Relaxed crystal structures

SrTiF6 (R-3m), relaxed in r2SCAN+U:
{"group": "R-3m", "cell": {"a": 7.159, "c": 6.996}, "sites": [["Ti", "3a", 0, 0, 0], ["Sr", "3b", 0, 0, 0.5], ["F", "18h", 0.1197, 0.8803, 0.1625]]}

SrTiF6 (R-3m), relaxed in HSE06:
{"group": "R-3m", "cell": {"a": 7.209, "c": 7.05}, "sites": [["Ti", "3a", 0, 0, 0], ["Sr", "3b", 0, 0, 0.5], ["F", "18h", 0.1185, 0.8815, 0.1602]]}

Rb4Ti3F13 (I-4), relaxed in r2SCAN+U:
{"group": "I-4", "cell": {"a": 8.03, "c": 10.614}, "sites": [["Ti", "2a", 0, 0, 0], ["Ti", "4f", 0, 0.5, 0.0468], ["Rb", "8g", 0.2851, 0.7495, 0.2289], ["F", "2c", 0, 0.5, 0.25], ["F", "4e", 0, 0, 0.1801], ["F", "4f", 0, 0.5, 0.8661], ["F", "8g", 0.2467, 0.0442, 0.9751], ["F", "8g", 0.5438, 0.2278, 0.9304]]}

Cs4Ti3F12 (Immm), relaxed in r2SCAN+U:
{"group": "Immm", "cell": {"a": 8.658, "b": 8.688, "c": 8.936}, "sites": [["Cs", "8k", 0.25, 0.25, 0.25], ["Ti", "2a", 0, 0, 0], ["Ti", "2b", 0, 0.5, 0.5], ["Ti", "2c", 0.5, 0.5, 0], ["F", "4e", 0.251, 0, 0], ["F", "4f", 0.2707, 0.5, 0], ["F", "4g", 0, 0.2141, 0], ["F", "4h", 0, 0.2604, 0.5], ["F", "4i", 0, 0, 0.231], ["F", "4j", 0.5, 0, 0.2085]]}

Rb4Ti3F12 (I4/mmm), relaxed in r2SCAN+U:
{"group": "I4/mmm", "cell": {"a": 8.498, "c": 8.428}, "sites": [["Rb", "8f", 0.25, 0.25, 0.25], ["Ti", "2a", 0, 0, 0], ["Ti", "4c", 0, 0.5, 0], ["F", "4d", 0, 0.5, 0.25], ["F", "4e", 0, 0, 0.2211], ["F", "8i", 0.2436, 0, 0], ["F", "8j", 0.226, 0.5, 0]]}

Cs4Ti3F13 (I-4m2), relaxed in r2SCAN+U:
{"group": "I-4m2", "cell": {"a": 8.34, "c": 10.735}, "sites": [["Cs", "8g", 0.2666, 0.2666, 0], ["Ti", "2c", 0, 0.5, 0.25], ["Ti", "4e", 0, 0, 0.2046], ["F", "2a", 0, 0, 0], ["F", "4e", 0, 0, 0.3826], ["F", "4f", 0, 0.5, 0.0732], ["F", "8i", 0.2232, 0, 0.1864], ["F", "8i", 0.2539, 0, 0.7738]]}

K3Ti2F9 (C2), relaxed in r2SCAN+U:
{"group": "C2", "cell": {"a": 10.169, "b": 5.797, "c": 7.691, "beta": 116.22}, "sites": [["K", "2a", 0, 0, 0], ["K", "4c", 0.2029, 0.9998, 0.6077], ["Ti", "4c", 0.1091, 0.4996, 0.8255], ["F", "2a", 0, 0.5066, 0], ["F", "4c", 0.0093, 0.2337, 0.3026], ["F", "4c", 0.0283, 0.7227, 0.3212], ["F", "4c", 0.2309, 0.4703, 0.6958], ["F", "4c", 0.2457, 0.7818, 0.9716]]}

Cs2K2Ti3F12 (R-3m), relaxed in r2SCAN+U:
{"group": "R-3m", "cell": {"a": 5.962, "c": 30.909}, "sites": [["Ti", "3a", 0, 0, 0], ["Ti", "6c", 0, 0, 0.4133], ["Cs", "6c", 0, 0, 0.2859], ["K", "6c", 0, 0, 0.1705], ["F", "18h", 0.1807, 0.8193, 0.0353], ["F", "18h", 0.8491, 0.1509, 0.4499]]}

Cs2K2Ti3F12 (C2/m), relaxed in r2SCAN+U:
{"group": "C2/m", "cell": {"a": 10.478, "b": 6.033, "c": 10.161, "beta": 110.34}, "sites": [["Cs", "4i", 0.2891, 0, 0.8667], ["K", "4i", 0.1368, 0, 0.4247], ["Ti", "2a", 0, 0, 0], ["Ti", "4i", 0.4241, 0, 0.2633], ["F", "4i", 0.2119, 0, 0.1368], ["F", "4i", 0.3814, 0, 0.628], ["F", "8j", 0.0405, 0.2579, 0.8683], ["F", "8j", 0.111, 0.2563, 0.6365]]}

K3Ti2F9 (P321), relaxed in r2SCAN+U:
{"group": "P321", "cell": {"a": 5.919, "c": 7.225}, "sites": [["K", "1a", 0, 0, 0], ["K", "2d", "1/3", "2/3", 0.627], ["Ti", "2d", "1/3", "2/3", 0.1582], ["F", "3e", 0.4587, 0, 0], ["F", "6g", 0.1293, 0.773, 0.2964]]}

K3Ti2F9 (Cm), relaxed in r2SCAN+U:
{"group": "Cm", "cell": {"a": 10.319, "b": 6.004, "c": 7.785, "beta": 114.37}, "sites": [["K", "2a", 0, 0, 0], ["K", "2a", 0.1991, 0, 0.6079], ["K", "2a", 0.4409, 0, 0.3147], ["Ti", "2a", 0.5951, 0, 0.8099], ["Ti", "2a", 0.7447, 0, 0.2115], ["F", "2a", 0.5275, 0, 0.0314], ["F", "2a", 0.6776, 0, 0.6284], ["F", "2a", 0.9509, 0, 0.3221], ["F", "4b", 0.2156, 0.2344, 0.3174], ["F", "4b", 0.2477, 0.2893, 0.9976], ["F", "4b", 0.4811, 0.2486, 0.7017]]}
